Relaxed crystal structures

Sm2ZnGe2 (P4/mbm), relaxed in r2SCAN:
{"group": "P4/mbm", "cell": {"a": 7.175, "c": 4.342}, "sites": [["Sm", "4h", 0.1787, 0.6787, 0.5], ["Ge", "4g", 0.3764, 0.8764, 0], ["Zn", "2a", 0, 0, 0]]}

Sm2CdGe2 (P4/mbm), relaxed in r2SCAN:
{"group": "P4/mbm", "cell": {"a": 7.423, "c": 4.268}, "sites": [["Sm", "4h", 0.1797, 0.6797, 0.5], ["Ge", "4g", 0.3807, 0.8807, 0], ["Cd", "2a", 0, 0, 0]]}

Sm2HgGe2 (P4/mbm), relaxed in r2SCAN:
{"group": "P4/mbm", "cell": {"a": 7.478, "c": 4.226}, "sites": [["Sm", "4h", 0.1812, 0.6812, 0.5], ["Ge", "4g", 0.3824, 0.8824, 0], ["Hg", "2a", 0, 0, 0]]}

SmZn2Ge2 (I4/mmm), relaxed in r2SCAN:
{"group": "I4/mmm", "cell": {"a": 4.095, "c": 11.307}, "sites": [["Sm", "2a", 0, 0, 0], ["Zn", "4d", 0, 0.5, 0.25], ["Ge", "4e", 0, 0, 0.3863]]}

Sm2TlGe2 (P4/mbm), relaxed in r2SCAN:
{"group": "P4/mbm", "cell": {"a": 7.662, "c": 4.195}, "sites": [["Sm", "4h", 0.1808, 0.6808, 0.5], ["Ge", "4g", 0.385, 0.885, 0], ["Tl", "2a", 0, 0, 0]]}

SmCuZnGe2 (P4/nmm), relaxed in r2SCAN:
{"group": "P4/nmm", "origin": 2, "cell": {"a": 4.134, "c": 10.504}, "sites": [["Sm", "2c", 0.25, 0.25, 0.7617], ["Cu", "2a", 0.75, 0.25, 0], ["Zn", "2b", 0.75, 0.25, 0.5], ["Ge", "2c", 0.25, 0.25, 0.12], ["Ge", "2c", 0.25, 0.25, 0.3578]]}
